Relaxed crystal structures

CeMoBO6 (P21/c), relaxed in r2SCAN+U:
{"group": "P2_1/c", "cell": {"a": 10.28, "b": 4.15, "c": 11.983, "beta": 116.47}, "sites": [["Ce", "4e", 0.1969, 0.2123, 0.032], ["Mo", "4e", 0.3544, 0.6944, 0.8185], ["B", "4e", 0.0027, 0.6649, 0.8085], ["O", "4e", 0.0028, 0.7299, 0.4135], ["O", "4e", 0.0308, 0.1603, 0.2999], ["O", "4e", 0.2579, 0.7174, 0.1515], ["O", "4e", 0.2638, 0.7214, 0.4119], ["O", "4e", 0.3374, 0.226, 0.3008], ["O", "4e", 0.4584, 0.2299, 0.1066]]}

Li2MoO3 (P-1), relaxed in r2SCAN+U:
{"group": "P-1", "cell": {"a": 8.912, "b": 9.024, "c": 5.206, "alpha": 72.8, "beta": 72.95, "gamma": 60.1}, "sites": [["Mo", "2i", 0.6749, 0.3166, 0.0195], ["Mo", "2i", 1.007, 0.3136, 0.0174], ["Mo", "2i", 0.654, 0.6867, -0.0024], ["Li", "1a", 0, 0, 0], ["Li", "2i", 0.3309, 0.0024, 0.0041], ["Li", "1h", 0.5, 0.5, 0.5], ["Li", "2i", 0.183, 0.141, 0.5269], ["Li", "2i", 0.5022, 0.1398, 0.525], ["Li", "2i", 0.8391, 0.1414, 0.5169], ["Li", "2i", 0.1759, 0.4914, 0.5041], ["O", "2i", 0.0777, 0.0944, 0.2461], ["O", "2i", 0.4078, 0.0983, 0.2454], ["O", "2i", 0.7472, 0.0955, 0.2422], ["O", "2i", 0.0851, 0.4247, 0.2163], ["O", "2i", 0.4226, 0.4239, 0.2279], ["O", "2i", 0.7472, 0.4261, 0.2456], ["O", "2i", 0.0904, 0.7368, 0.2349], ["O", "2i", 0.422, 0.7489, 0.2365], ["O", "2i", 0.7492, 0.7559, 0.2412]]}

Li3CoMoO5 (P-1), relaxed in r2SCAN+U:
{"group": "P-1", "cell": {"a": 5.15, "b": 7.862, "c": 5.082, "alpha": 101.2, "beta": 101.34, "gamma": 108.23}, "sites": [["Mo", "2i", 0.1983, 0.2002, 0.099], ["Li", "1c", 0, 0.5, 0], ["Li", "1b", 0, 0, 0.5], ["Li", "2i", 0.5851, 0.0973, 0.7886], ["Co", "2i", 0.3978, 0.3988, 0.699], ["Li", "2i", 0.1952, 0.6967, 0.5947], ["O", "2i", 0.5773, 0.3448, 0.0573], ["O", "2i", 0.1892, 0.955, 0.8586], ["O", "2i", 0.0073, 0.2435, 0.7753], ["O", "2i", 0.3818, 0.1509, 0.423], ["O", "2i", 0.2014, 0.4399, 0.3353]]}

Li3NbO4 (P2/c), no spin, relaxed in r2SCAN+U:
{"group": "P2/c", "cell": {"a": 5.11, "b": 6.01, "c": 5.109, "beta": 108.77}, "sites": [["Li", "2e", 0, 0.0883, 0.25], ["Li", "2e", 0, 0.6284, 0.25], ["Li", "2f", 0.5, 0.8714, 0.25], ["Nb", "2f", 0.5, 0.3416, 0.25], ["O", "4g", 0.257, 0.1361, 0.0171], ["O", "4g", 0.2749, 0.3901, 0.4976]]}

Li7NiMo2O10 (P1), relaxed in r2SCAN+U:
{"group": "P1", "cell": {"a": 5.114, "b": 7.768, "c": 5.038, "alpha": 101.38, "beta": 101.31, "gamma": 108.38}, "sites": [["Mo", "1a", 0.203, 0.203, 0.1], ["Mo", "1a", 0.7804, 0.7799, 0.8885], ["Li", "1a", -0.0226, 0.4899, 0.0167], ["Li", "1a", -0.0119, -0.0106, 0.4933], ["Li", "1a", 0.5896, 0.0971, 0.7873], ["Li", "1a", 0.4044, 0.8981, 0.215], ["Ni", "1a", 0.3919, 0.3948, 0.697], ["Li", "1a", 0.5906, 0.5943, 0.296], ["Li", "1a", 0.1918, 0.6932, 0.5666], ["Li", "1a", 0.8069, 0.3055, 0.4058], ["O", "1a", 0.5777, 0.3411, 0.0475], ["O", "1a", 0.4277, 0.6612, 0.9448], ["O", "1a", 0.1697, 0.9473, 0.8601], ["O", "1a", 0.8122, 0.0341, 0.1276], ["O", "1a", 0.0097, 0.2477, 0.773], ["O", "1a", 0.9857, 0.7513, 0.2201], ["O", "1a", 0.3879, 0.1529, 0.4273], ["O", "1a", 0.6119, 0.844, 0.5734], ["O", "1a", 0.1955, 0.4375, 0.3421], ["O", "1a", 0.802, 0.5647, 0.6654]]}

LiCo3MoO5 (C2/c), relaxed in r2SCAN+U:
{"group": "C2/c", "cell": {"a": 5.261, "b": 15.211, "c": 5.216, "beta": 109.68}, "sites": [["Mo", "4e", 0, 0.0483, 0.25], ["Li", "4e", 0, 0.4493, 0.25], ["Co", "4e", 0, 0.2528, 0.25], ["Co", "4e", 0, 0.6495, 0.25], ["Co", "4e", 0, 0.8473, 0.25], ["O", "8f", 0.2471, 0.0531, -0.0025], ["O", "4c", 0.25, 0.25, 0], ["O", "8f", 0.2559, 0.6513, 0.0084]]}
